Relaxed structures from a DFT study of interstitial H in amorphous In-Ga-Zn oxide (In:Ga:Zn = 3:2:1)

They can include metastable forms and reference structures, such as a clean host or a free molecule. Learned potentials proposed many of the starting structures, and made any amorphous part.

A periodic cell (Ga24In36O102Zn12), relaxed in r2SCAN:
174
Lattice="13.0718 0 0 0 13.0718 0 0 0 13.0718" pbc="T T T"
In 2.165 12.699 0.216
O 8.983 1.572 0.324
O 3.569 2.717 0.269
O 9.463 6.734 0.329
O 2.246 10.597 0.3
In 12.589 2.682 0.393
O 10.971 3.931 0.42
O 4.383 13.035 0.356
Ga 11.045 5.763 0.513
Ga 5.886 8.931 0.456
Zn 9.131 3.473 0.735
Zn 9.723 8.617 0.661
O 7.768 9.215 0.717
O 6.522 6.223 0.814
Ga 1.066 9.448 1.142
O 11.709 0.937 1.247
Ga 4.791 1.635 1.16
Ga 2.31 3.745 1.181
O 2.966 5.556 1.231
Ga 5.441 11.861 1.351
O 7.232 12.295 1.463
O 12.63 10.519 1.585
O 0.978 7.687 1.701
O 1.848 0.268 2.189
O 0.527 3.313 2.157
O 11.51 6.075 2.256
O 5.582 8.791 2.267
O 8.548 4.023 2.496
O 9.773 9.149 2.603
O 4.315 11.232 2.603
In 7.121 5.51 2.683
O 5.166 1.24 2.872
O 2.984 3.434 2.924
In 7.591 9.097 3.015
O 2.019 9.787 2.971
Ga 11.407 0.686 3.055
Ga 3.949 9.267 3.137
O 10.254 12.316 3.127
Zn 8.258 12.726 3.089
In 11.333 10.448 3.227
O 8.267 7.033 3.432
In 1.483 11.753 3.442
In 12.516 4.67 3.464
In 3.334 5.567 3.45
In 1.409 1.966 3.642
O 10.969 2.453 3.579
O 3.27 7.601 3.634
O 5.435 4.905 3.666
In 10.448 7.251 3.692
Ga 9.187 2.901 3.774
In 1.122 7.92 3.828
O 8.109 1.416 3.915
O 7.17 11.298 4.022
O 12.943 0.576 4.095
O 1.175 5.795 4.118
O 12.123 8.579 4.116
In 4.51 2.673 4.253
In 4.987 11.865 4.426
O 12.833 11.176 4.598
O 11.18 5.534 4.842
O 4.522 9.83 4.826
O 2.918 1.568 4.99
O 0.204 3.318 5.069
O 7.36 8.921 5.109
O 2.697 11.676 5.178
O 3.465 4.643 5.417
O 9.407 3.148 5.643
Zn 7.989 7.169 5.57
Ga 7.832 10.687 5.666
In 11.462 2.482 5.797
In 7.504 1.692 5.884
O 5.77 2.921 5.91
In 5.489 5.125 5.935
O 9.848 7.58 5.86
Zn 12.604 9.606 5.883
Zn 2.845 9.814 5.92
Ga 12.684 12.63 5.873
In 1.46 4.803 6.027
O 1.312 8.655 6.015
O 11.048 0.456 6.108
O 7.528 5.427 6.07
O 5.152 13.023 6.123
Zn 5.637 8.993 6.171
O 9.582 10.516 6.164
O 5.15 7.155 6.307
O 7.928 12.749 6.433
In 2.957 0.158 6.543
Ga 11.306 6.459 6.451
O 0.867 0.55 6.804
O 12.987 5.761 7.1
O 6.588 10.536 7.111
O 12.279 11.212 7.112
O 11.894 8.232 7.196
In 8.748 4.364 7.305
In 9.897 12.258 7.285
Ga 6.313 12.316 7.375
O 3.935 9.2 7.49
In 9.913 8.922 7.603
O 8.002 2.461 7.779
O 10.364 5.569 7.85
O 11.929 2.695 7.906
O 1.969 3.939 7.866
Ga 4.188 7.26 7.859
In 0.691 7.712 7.952
O 4.848 5.236 8.085
O 3.154 1.494 8.158
In 0.914 2.123 8.184
In 3.991 3.346 8.282
O 2.492 6.747 8.332
O 8.071 8.181 8.36
O 3.221 11.987 8.399
Ga 3.805 10.33 8.928
O 10.296 10.63 8.902
Ga 12.136 11.106 8.944
O 6.55 0.039 8.981
O 9.37 0.213 9.03
In 11.96 4.753 8.978
Ga 6.992 1.824 9.156
O 8.068 5.001 9.332
In 10.828 1.556 9.524
O 5.714 3.099 9.483
Zn 8.949 6.796 9.522
O 5.155 7.536 9.493
O 12.2 12.885 9.505
Ga 3.035 0.294 9.703
O 0.05 6.546 9.687
In 1.878 5.343 9.816
In 6.08 5.584 9.78
O 10.435 7.926 9.841
In 6.771 8.977 9.793
O 13.016 9.756 9.805
O 5.36 10.557 9.932
O 1.357 1.185 10.046
O 10.436 3.569 9.98
O 2.733 9.32 10.015
Zn 8.097 12.21 9.991
O 0.383 3.724 10.058
O 3.036 3.559 10.43
Ga 8.783 3.845 10.648
Zn 9.85 9.651 10.604
O 4.497 0.922 10.676
O 8.014 2.144 10.704
O 8.078 10.38 10.812
Zn 3.683 7.959 10.881
O 7.464 7.107 10.994
Ga 13.048 0.322 11.123
In 12.187 7.985 11.051
O 2.808 12.094 11.182
Ga 1.53 2.829 11.283
In 1.491 10.337 11.308
In 5.034 12.096 11.406
In 4.783 2.866 11.464
O 2.704 6.363 11.533
O 11.476 1.331 11.618
O 5.426 4.866 11.581
O 7.156 12.754 11.688
O 0.125 11.851 12.082
O 8.38 4.487 12.284
O 0.738 8.631 12.322
O 10.826 9.297 12.28
Ga 7.514 1.352 12.351
O 12.286 6.328 12.393
O 1.009 1.411 12.494
O 4.769 7.985 12.498
Ga 7.864 6.243 12.584
O 1.149 4.065 12.758
O 9.993 11.897 12.802
O 5.687 10.701 12.941
In 8 11.174 12.894
Ga 10.462 0.56 13.02
O 6.118 2.246 13.047
In 4.523 5.991 12.998
Zn 11.718 10.903 12.972
In 1.2 6.542 13.051

A periodic cell (Ga24HIn36O102Zn12, charge -1), relaxed in r2SCAN:
175
Lattice="13.0718 0 0 0 13.0718 0 0 0 13.0718" pbc="T T T"
O 8.929 1.495 0.231
O 2.262 10.557 0.299
In 2.208 12.665 0.265
O 3.568 2.678 0.351
O 9.423 6.578 0.35
O 4.415 12.987 0.359
In 12.598 2.612 0.522
O 10.965 3.839 0.462
Ga 5.909 8.898 0.456
Ga 11.029 5.666 0.555
Zn 9.667 8.47 0.595
O 7.782 9.178 0.632
Zn 9.124 3.35 0.731
O 6.495 6.037 0.908
Ga 4.823 1.583 1.138
Ga 1.111 9.38 1.135
O 11.558 0.971 1.335
Ga 2.339 3.676 1.307
O 2.982 5.478 1.311
Ga 5.508 11.796 1.338
O 7.27 12.278 1.363
O 12.708 10.501 1.629
O 1.032 7.625 1.691
O 0.656 3.212 2.211
O 1.892 0.177 2.258
O 11.505 5.968 2.29
O 5.625 8.848 2.28
O 8.535 3.934 2.502
O 9.807 8.922 2.529
O 4.308 11.24 2.539
In 7.111 5.419 2.804
O 5.144 1.146 2.879
O 10.401 12.077 2.883
Zn 8.48 12.521 2.881
In 7.646 9.053 3.022
O 1.984 9.788 2.973
O 3.042 3.397 3.115
Ga 11.162 0.695 3.153
Ga 3.982 9.358 3.166
In 11.289 10.252 3.19
In 1.11 11.666 3.327
In 12.57 4.59 3.493
In 3.333 5.6 3.493
O 8.243 6.965 3.487
O 11.315 2.745 3.586
O 3.328 7.663 3.629
O 9.215 1.172 3.662
In 1.456 1.879 3.739
Ga 9.51 3.045 3.721
In 10.437 7.127 3.721
O 5.425 4.786 3.779
In 1.149 7.915 3.834
O 7.669 11.05 3.838
O 12.846 0.546 4.073
O 1.144 5.807 4.083
O 12.124 8.478 4.116
In 4.23 12.4 4.222
In 4.672 2.654 4.329
H 6.801 2.066 4.641
O 12.63 11.118 4.634
O 3.135 1.21 4.838
O 4.393 10.097 4.825
O 11.236 5.463 4.892
O 7.278 8.871 5.143
O 0.423 3.286 5.168
O 2.304 11.723 5.173
O 3.379 5.181 5.537
O 9.566 3.129 5.608
Ga 7.926 10.594 5.609
In 8.095 1.473 5.678
Zn 7.93 7.157 5.664
In 11.657 2.462 5.842
Ga 12.648 12.635 5.848
O 9.829 7.49 5.871
Zn 12.555 9.563 5.883
Zn 2.738 9.88 5.884
O 7.494 5.349 6.005
O 1.268 8.657 6.037
Zn 5.51 9.136 6.038
O 10.979 0.463 6.074
In 1.443 4.96 6.093
In 5.415 5.245 6.056
O 9.645 10.373 6.212
O 4.929 12.78 6.173
O 5.154 3.138 6.301
O 7.977 12.564 6.308
Ga 11.315 6.41 6.482
O 5.293 7.289 6.465
In 2.792 0.089 6.678
O 0.752 0.718 6.74
O 12.26 11.259 7.137
O 12.971 5.772 7.2
O 11.887 8.206 7.2
O 6.691 10.462 7.232
Ga 6.302 12.278 7.231
In 8.732 4.339 7.273
In 10.014 12.109 7.301
O 3.857 9.29 7.478
O 8.016 2.4 7.604
In 9.932 8.809 7.657
O 2.031 4.007 7.899
O 10.357 5.509 7.854
Ga 4.178 7.343 7.923
O 11.937 2.689 7.953
In 4.062 3.33 8.087
In 0.657 7.833 8.104
O 3.047 1.497 8.21
In 0.931 2.225 8.271
O 4.763 5.38 8.255
O 8.081 8.083 8.341
O 2.465 6.873 8.412
O 2.833 11.967 8.492
O 6.57 0.058 8.808
O 9.415 0.168 8.939
Ga 3.649 10.384 8.926
O 10.367 10.545 8.934
Ga 6.954 1.847 8.98
Ga 12.191 11.056 8.973
In 11.931 4.769 9.051
In 6.691 9.323 9.239
O 8.028 4.948 9.293
O 5.673 3.065 9.415
In 10.839 1.514 9.531
O 5.212 7.733 9.507
O 12.215 12.819 9.544
Zn 8.852 6.794 9.667
O 0.035 9.629 9.682
Ga 2.932 0.32 9.769
In 1.945 5.327 9.789
In 6.082 5.718 9.841
O 0.048 6.527 9.759
O 5.253 10.759 9.782
O 10.409 7.869 9.86
Zn 8.054 12.268 9.886
O 10.427 3.525 10.014
O 1.279 1.212 10.127
O 0.385 3.734 10.073
O 2.776 9.323 10.121
O 2.98 3.532 10.524
O 7.981 2.082 10.566
Ga 8.736 3.792 10.598
Zn 9.787 9.611 10.603
O 8.022 10.393 10.625
O 4.461 0.898 10.656
Zn 3.762 7.962 10.945
O 7.462 6.908 11.093
In 12.148 7.92 11.1
Ga 13.025 0.278 11.179
O 2.751 12.113 11.248
In 1.47 10.308 11.342
Ga 1.478 2.846 11.37
In 4.764 2.854 11.396
In 4.993 12.094 11.407
O 11.454 1.267 11.634
O 5.415 4.838 11.584
O 2.72 6.348 11.562
O 7.121 12.721 11.6
O 0.062 11.764 12.078
Ga 7.485 1.331 12.228
O 8.339 4.301 12.287
O 0.684 8.611 12.34
O 10.788 9.248 12.273
O 12.254 6.28 12.443
O 0.981 1.362 12.58
O 4.748 7.906 12.607
Ga 7.812 6.034 12.655
In 7.977 11.118 12.768
O 9.978 11.836 12.756
O 1.133 4.048 12.855
O 5.686 10.657 12.893
Ga 10.434 0.501 13.03
O 6.097 2.2 12.985
In 4.51 5.903 13.047
Zn 11.684 10.84 13.035
In 1.19 6.449 13.053

A periodic cell (Ga24HIn36O102Zn12, charge -1), relaxed in HSE06:
175
Lattice="13.0718 0 0 0 13.0718 0 0 0 13.0718" pbc="T T T"
O 8.92 1.502 0.205
O 9.432 6.574 0.342
O 2.238 10.573 0.301
In 2.189 12.67 0.266
O 3.55 2.672 0.357
O 4.397 12.99 0.378
O 10.982 3.845 0.455
Ga 5.91 8.916 0.461
In 12.603 2.615 0.551
Ga 11.042 5.67 0.55
Zn 9.656 8.47 0.589
O 7.779 9.2 0.629
Zn 9.141 3.348 0.73
O 6.507 5.992 0.909
Ga 4.815 1.593 1.134
Ga 1.101 9.379 1.123
O 11.531 0.991 1.327
Ga 2.338 3.683 1.311
O 3.01 5.468 1.312
Ga 5.5 11.807 1.345
O 7.263 12.267 1.377
O 12.697 10.478 1.612
O 1.049 7.627 1.676
O 0.66 3.209 2.223
O 1.833 0.16 2.255
O 11.508 5.969 2.286
O 5.636 8.862 2.283
O 8.532 3.918 2.511
O 9.811 8.918 2.536
O 4.329 11.251 2.571
In 7.116 5.404 2.804
O 5.144 1.181 2.876
O 10.417 12.067 2.884
Zn 8.494 12.501 2.889
In 7.653 9.046 3.03
O 1.993 9.777 2.967
Ga 11.159 0.69 3.146
O 3.031 3.405 3.126
Ga 3.989 9.348 3.176
In 11.305 10.251 3.171
In 1.146 11.64 3.345
In 12.565 4.597 3.494
In 3.334 5.598 3.494
O 8.248 6.952 3.477
O 11.313 2.776 3.588
O 3.324 7.653 3.606
O 9.245 1.164 3.668
In 1.442 1.873 3.742
Ga 9.511 3.035 3.731
In 10.451 7.138 3.712
O 5.429 4.798 3.783
In 1.156 7.905 3.817
O 7.698 11.025 3.85
O 12.812 0.59 4.107
O 1.141 5.804 4.074
O 12.136 8.491 4.1
In 4.232 12.391 4.246
In 4.648 2.659 4.32
H 6.831 2.056 4.64
O 12.647 11.134 4.614
O 3.124 1.195 4.822
O 4.39 10.074 4.833
O 11.245 5.495 4.875
O 7.278 8.857 5.142
O 0.419 3.283 5.169
O 2.322 11.715 5.185
O 3.369 5.197 5.534
O 9.577 3.116 5.618
Zn 7.955 7.141 5.636
Ga 7.928 10.575 5.62
In 8.104 1.475 5.693
In 11.666 2.435 5.827
O 9.837 7.496 5.875
Zn 12.571 9.561 5.873
Zn 2.745 9.862 5.904
Ga 12.649 12.632 5.854
O 7.481 5.352 6.032
O 1.271 8.638 6.024
Zn 5.514 9.121 6.045
O 10.987 0.452 6.118
In 1.442 4.939 6.077
In 5.405 5.254 6.051
O 9.631 10.37 6.246
O 4.928 12.781 6.172
O 5.125 3.153 6.275
O 7.982 12.571 6.307
Ga 11.317 6.409 6.475
O 5.263 7.282 6.473
In 2.796 0.091 6.683
O 0.766 0.705 6.744
O 12.277 11.241 7.122
O 12.987 5.777 7.178
O 11.89 8.198 7.197
O 6.685 10.47 7.222
Ga 6.31 12.285 7.219
In 8.727 4.339 7.273
In 10.012 12.099 7.312
O 3.852 9.291 7.506
O 7.993 2.417 7.599
In 9.946 8.806 7.667
O 10.377 5.47 7.824
O 11.963 2.674 7.94
O 2.03 4.005 7.894
Ga 4.178 7.344 7.946
In 4.055 3.34 8.067
In 0.65 7.785 8.076
O 3.048 1.504 8.206
In 0.944 2.22 8.267
O 4.771 5.379 8.261
O 8.094 8.126 8.373
O 2.469 6.887 8.459
O 2.856 11.98 8.499
O 6.574 0.07 8.79
O 9.425 0.161 8.941
Ga 3.658 10.395 8.944
O 10.391 10.542 8.928
Ga 6.934 1.858 8.972
In 11.934 4.746 9.031
Ga 12.212 11.048 8.957
In 6.69 9.344 9.249
O 8.03 4.955 9.294
O 5.639 3.054 9.405
In 10.856 1.497 9.504
O 5.227 7.735 9.515
O 12.233 12.814 9.52
O 0.03 6.513 9.742
Zn 8.832 6.822 9.692
O 0.052 9.631 9.68
Ga 2.929 0.33 9.773
In 1.933 5.327 9.802
In 6.081 5.714 9.847
O 5.266 10.777 9.79
O 10.414 7.868 9.86
Zn 8.038 12.29 9.894
O 10.421 3.499 9.974
O 1.277 1.221 10.126
O 0.382 3.746 10.07
O 2.816 9.364 10.175
O 2.956 3.541 10.545
O 7.951 2.093 10.555
Ga 8.743 3.784 10.581
Zn 9.793 9.623 10.595
O 8.025 10.407 10.63
O 4.454 0.897 10.664
Zn 3.769 7.959 10.96
O 7.452 6.884 11.109
In 12.153 7.921 11.087
Ga 13.018 0.278 11.165
In 1.462 10.315 11.346
O 2.742 12.131 11.261
Ga 1.455 2.856 11.379
In 4.739 2.857 11.386
In 4.976 12.1 11.42
O 11.433 1.239 11.602
O 5.387 4.837 11.574
O 2.708 6.352 11.57
O 7.105 12.73 11.612
O 0.054 11.766 12.059
Ga 7.469 1.348 12.216
O 8.363 4.293 12.272
O 0.678 8.618 12.33
O 10.785 9.244 12.263
O 12.263 6.299 12.446
O 0.951 1.371 12.574
O 4.771 7.895 12.622
Ga 7.823 6.012 12.661
In 7.969 11.136 12.772
O 9.965 11.841 12.772
O 1.121 4.05 12.872
O 5.671 10.67 12.902
Ga 10.424 0.508 13.011
O 6.072 2.202 12.965
In 1.19 6.461 13.045
Zn 11.678 10.837 13.017
In 4.525 5.902 13.054

A periodic cell (Ga24In36O102Zn12), relaxed in r2SCAN:
174
Lattice="13.0718 0 0 0 13.0718 0 0 0 13.0718" pbc="T T T"
O 8.981 1.511 0.28
O 3.598 2.701 0.34
O 9.442 6.603 0.338
O 2.225 10.626 0.334
In 2.268 12.729 0.282
In 12.613 2.643 0.42
O 4.451 13.045 0.393
O 10.986 3.867 0.46
Ga 11.053 5.697 0.529
Ga 5.912 8.918 0.461
Zn 9.673 8.493 0.609
O 7.785 9.197 0.64
Zn 9.15 3.389 0.754
O 6.503 6.078 0.892
O 11.716 0.902 1.218
Ga 4.862 1.643 1.185
Ga 2.327 3.703 1.247
Ga 1.078 9.446 1.17
O 2.961 5.517 1.274
Ga 5.508 11.818 1.359
O 7.269 12.296 1.428
O 1.023 7.685 1.705
O 12.667 10.587 1.654
O 0.584 3.238 2.181
O 1.897 0.219 2.271
O 11.539 6.028 2.258
O 5.623 8.905 2.285
O 8.562 3.97 2.517
O 9.812 9.02 2.527
O 4.299 11.301 2.568
In 7.139 5.461 2.776
O 5.158 1.257 2.949
Ga 11.416 0.708 3.025
O 3 3.421 3.031
In 7.647 9.101 3.027
O 1.982 9.828 2.987
O 10.312 12.325 3.057
Zn 8.328 12.679 3.051
Ga 3.986 9.398 3.182
In 11.218 10.397 3.201
In 12.6 4.649 3.438
O 8.283 7.012 3.443
In 1.141 11.701 3.368
In 3.336 5.644 3.452
O 11.083 2.486 3.573
O 3.327 7.695 3.64
In 1.493 1.918 3.686
O 5.436 4.839 3.731
In 10.476 7.184 3.698
Ga 9.296 2.932 3.794
In 1.144 7.964 3.845
O 7.726 11.049 3.904
O 8.352 1.349 4.009
O 12.935 0.565 4.108
O 1.179 5.852 4.092
O 12.117 8.561 4.088
In 4.267 12.464 4.252
In 4.569 2.771 4.354
O 12.588 11.18 4.643
O 11.272 5.46 4.838
O 4.404 10.127 4.838
O 3.119 1.263 4.87
O 0.388 3.325 5.063
O 7.268 8.849 5.152
O 2.318 11.749 5.188
O 3.418 4.875 5.422
Zn 7.986 7.15 5.595
O 9.633 3.191 5.665
Ga 7.944 10.545 5.671
In 11.69 2.513 5.816
O 9.87 7.463 5.846
Zn 12.525 9.572 5.862
Zn 2.754 9.902 5.896
Ga 12.607 12.673 5.872
In 5.442 5.25 6.017
O 7.516 5.366 5.978
O 1.264 8.702 6.026
Zn 5.503 9.122 6.032
O 10.854 0.509 6.129
In 8.647 1.276 6.062
In 1.475 4.947 6.066
O 4.927 12.792 6.212
O 5.34 3.102 6.261
O 9.669 10.28 6.256
Ga 11.355 6.385 6.447
O 5.147 7.27 6.356
O 8.002 12.437 6.426
In 2.77 0.1 6.688
O 0.713 0.754 6.745
O 12.999 5.744 7.173
O 11.917 8.188 7.179
O 12.243 11.29 7.154
In 8.736 4.389 7.286
O 6.651 10.418 7.26
Ga 6.285 12.247 7.269
In 10.082 11.954 7.405
O 3.851 9.295 7.489
O 8.091 2.427 7.695
In 9.968 8.717 7.703
O 10.384 5.534 7.84
O 11.956 2.708 7.928
O 2.087 4 7.86
Ga 4.176 7.351 7.905
In 4.128 3.311 8.017
In 0.682 7.856 8.098
O 3.077 1.505 8.2
O 4.801 5.37 8.198
In 0.954 2.254 8.277
O 2.471 6.851 8.37
O 8.087 8.066 8.361
O 2.833 11.974 8.503
O 6.589 0.064 8.829
O 9.433 0.162 8.916
Ga 3.668 10.396 8.933
Ga 6.965 1.848 9.023
In 11.949 4.782 9.039
O 10.443 10.491 8.989
Ga 12.261 11.048 9.01
O 8.05 4.955 9.307
In 6.706 9.324 9.256
O 5.695 3.084 9.41
In 10.861 1.524 9.495
O 5.223 7.718 9.478
O 12.238 12.833 9.507
O 0.102 9.594 9.642
O 0.068 6.529 9.739
Zn 8.849 6.797 9.71
Ga 2.97 0.329 9.769
In 1.969 5.325 9.774
In 6.089 5.703 9.82
O 5.271 10.773 9.793
O 10.42 7.854 9.869
Zn 8.068 12.285 9.912
O 10.453 3.53 10.005
O 0.416 3.726 10.036
O 1.31 1.208 10.107
O 2.807 9.333 10.135
O 3.012 3.541 10.506
O 8.004 2.084 10.601
Ga 8.767 3.793 10.607
Zn 9.781 9.598 10.637
O 8.034 10.411 10.639
O 4.499 0.914 10.653
Zn 3.797 7.962 10.931
O 7.445 6.924 11.094
In 12.178 7.929 11.084
Ga 13.05 0.275 11.153
Ga 1.522 2.83 11.333
O 2.793 12.136 11.268
In 4.786 2.866 11.407
In 1.521 10.325 11.362
In 5.028 12.117 11.418
O 2.732 6.365 11.544
O 11.477 1.281 11.6
O 5.43 4.85 11.577
O 7.156 12.746 11.64
O 0.021 11.715 11.962
Ga 7.521 1.356 12.28
O 8.367 4.319 12.292
O 10.807 9.235 12.277
O 12.3 6.288 12.427
O 0.689 8.651 12.354
O 1.017 1.343 12.55
Ga 7.825 6.052 12.647
O 4.743 7.935 12.614
O 1.147 4.027 12.808
In 7.988 11.148 12.819
O 9.99 11.839 12.787
O 5.691 10.688 12.914
Ga 10.464 0.505 12.993
O 6.134 2.239 13.017
In 4.523 5.924 13.03
Zn 11.7 10.833 13.003
In 1.222 6.536 13.051

A periodic cell (Ga24HIn36O102Zn12, charge +1), relaxed in r2SCAN:
175
Lattice="13.0718 0 0 0 13.0718 0 0 0 13.0718" pbc="T T T"
In 2.228 12.659 0.052
O 3.611 2.761 0.247
O 9.005 1.563 0.3
O 9.458 6.717 0.298
O 2.264 10.586 0.256
O 4.404 13.037 0.293
In 12.599 2.675 0.386
O 10.975 3.918 0.443
Ga 5.875 8.934 0.425
Ga 11.037 5.75 0.52
Zn 9.127 3.467 0.709
Zn 9.705 8.594 0.654
O 7.757 9.207 0.7
O 6.512 6.202 0.801
Ga 4.845 1.651 1.067
Ga 1.07 9.488 1.144
O 11.744 0.918 1.227
Ga 2.312 3.739 1.168
O 2.934 5.564 1.211
Ga 5.456 11.859 1.31
O 7.242 12.305 1.428
O 12.668 10.61 1.612
O 0.96 7.732 1.703
O 2.155 0.225 2.177
O 0.507 3.322 2.177
O 5.557 8.816 2.236
O 11.486 6.098 2.26
H 3.104 0.264 2.42
O 8.553 4.007 2.476
O 9.755 9.143 2.588
O 4.325 11.276 2.583
In 7.117 5.487 2.67
O 5.017 1.191 2.796
O 2.957 3.457 2.923
Ga 11.438 0.671 3.037
In 7.569 9.082 2.99
O 2.006 9.838 2.955
Ga 3.93 9.292 3.11
O 10.262 12.322 3.104
Zn 8.271 12.72 3.059
In 11.301 10.444 3.213
In 3.311 5.594 3.442
O 8.245 7.024 3.414
In 12.504 4.712 3.462
In 1.384 11.759 3.49
O 10.986 2.412 3.595
O 5.409 4.88 3.629
O 3.24 7.63 3.607
Ga 9.192 2.871 3.741
In 10.422 7.254 3.699
In 1.368 2.127 3.786
In 1.1 7.953 3.831
O 0.019 0.497 3.907
O 8.073 1.414 3.871
O 7.181 11.293 3.992
O 1.155 5.827 4.126
O 12.1 8.594 4.104
In 4.527 2.691 4.19
In 5.028 11.839 4.418
O 12.758 11.18 4.636
O 4.504 9.834 4.803
O 2.954 1.554 4.941
O 11.168 5.535 4.853
O 0.178 3.367 5.118
O 7.345 8.918 5.085
O 2.668 11.682 5.159
O 3.433 4.675 5.402
O 9.378 3.152 5.608
Zn 7.967 7.167 5.556
Ga 7.834 10.679 5.641
In 11.416 2.53 5.821
In 7.487 1.683 5.851
O 5.761 2.92 5.859
In 5.463 5.121 5.917
O 9.828 7.576 5.851
Zn 12.555 9.598 5.889
Zn 2.824 9.823 5.907
Ga 12.683 12.622 5.901
O 11.066 0.473 6.006
O 7.501 5.426 6.043
O 1.276 8.686 6.024
In 1.455 4.912 6.073
Zn 5.621 8.985 6.149
O 9.584 10.512 6.14
O 5.168 13.024 6.098
O 5.121 7.15 6.279
O 7.94 12.746 6.405
In 2.973 0.162 6.512
Ga 11.291 6.466 6.464
O 0.869 0.594 6.736
O 12.955 5.783 7.142
O 6.583 10.532 7.073
O 12.208 11.241 7.127
O 11.862 8.242 7.203
In 9.927 12.267 7.23
In 8.718 4.366 7.278
Ga 6.327 12.31 7.356
O 3.928 9.195 7.456
In 9.883 8.928 7.589
O 7.995 2.451 7.741
O 10.336 5.561 7.848
Ga 4.154 7.257 7.83
O 11.911 2.68 7.908
O 1.965 3.942 7.854
In 0.658 7.815 8.047
O 3.139 1.49 8.129
O 4.829 5.23 8.066
In 0.905 2.136 8.173
In 3.982 3.34 8.268
O 2.446 6.741 8.278
O 8.065 8.161 8.346
O 3.23 11.978 8.351
Ga 3.803 10.32 8.896
O 10.27 10.606 8.92
O 6.563 0.017 8.971
O 9.393 0.207 8.978
In 11.95 4.761 8.983
Ga 12.104 11.078 8.958
Ga 7.005 1.808 9.126
O 8.053 4.985 9.309
O 5.72 3.079 9.448
In 10.824 1.557 9.531
Zn 8.95 6.768 9.493
O 5.14 7.529 9.458
O 12.192 12.86 9.499
Ga 3.039 0.28 9.658
O 0.042 6.539 9.715
O 13.041 9.676 9.698
In 1.868 5.337 9.796
In 6.072 5.59 9.75
In 6.769 8.953 9.783
O 10.426 7.889 9.87
O 5.361 10.534 9.893
O 1.357 1.166 10.029
O 10.45 3.573 9.996
O 0.384 3.698 10.037
O 2.727 9.275 9.957
Zn 8.148 12.179 9.95
O 3.034 3.549 10.406
Ga 8.781 3.846 10.624
Zn 9.834 9.608 10.613
O 4.481 0.915 10.657
O 8.048 2.128 10.659
O 8.072 10.361 10.801
Zn 3.693 7.939 10.857
O 7.45 7.094 10.972
Ga 13.052 0.295 11.101
In 12.159 7.94 11.082
O 2.838 12.033 11.098
Ga 1.539 2.797 11.261
In 1.492 10.284 11.251
In 5.091 12.092 11.332
In 4.795 2.872 11.416
O 2.69 6.357 11.521
O 11.508 1.328 11.614
O 5.419 4.871 11.55
O 7.194 12.742 11.648
O 0.137 11.796 12.018
Ga 7.556 1.338 12.302
O 8.367 4.472 12.263
O 0.709 8.643 12.316
O 10.83 9.289 12.293
O 12.309 6.301 12.426
O 1.054 1.339 12.498
O 4.761 7.973 12.48
Ga 7.849 6.228 12.563
O 1.146 3.989 12.745
O 10.012 11.889 12.787
O 5.694 10.703 12.902
In 8.016 11.163 12.874
Ga 10.483 0.549 13.011
O 6.163 2.252 12.983
In 4.516 5.976 12.983
Zn 11.732 10.893 12.974
In 1.215 6.579 13.061
